Relaxed structures from a DFT study of gaseous Si(OMe)4; name: tetramethoxysilane

They can include metastable forms and fragments. An ion may have rearranged or come apart. Learned potentials proposed many of the starting structures.

The cation of Si(OMe)4 (4 C, 12 H, 4 O and 1 Si atoms, charge +1, doublet), relaxed in ωB97X-D3(BJ):
21
pbc="F F F"
Si 0.005 -0.052 0.02
C -1.406 -1.402 1.978
O -0.207 -0.803 1.493
H -2.254 -1.214 1.307
H -1.587 -0.954 2.972
H -1.219 -2.477 2.12
C 1.685 -2.138 -0.664
O 0.392 -1.539 -0.624
H 1.853 -2.424 -1.718
H 1.654 -3.06 -0.064
H 2.464 -1.446 -0.32
C 1.458 2.277 0.257
O 1.287 0.876 -0.019
H 0.493 2.805 0.239
H 1.924 2.389 1.246
H 2.122 2.694 -0.511
C -1.743 1.335 -1.598
O -1.393 0.494 -0.485
H -2.153 0.708 -2.402
H -2.509 2.044 -1.257
H -0.866 1.887 -1.968
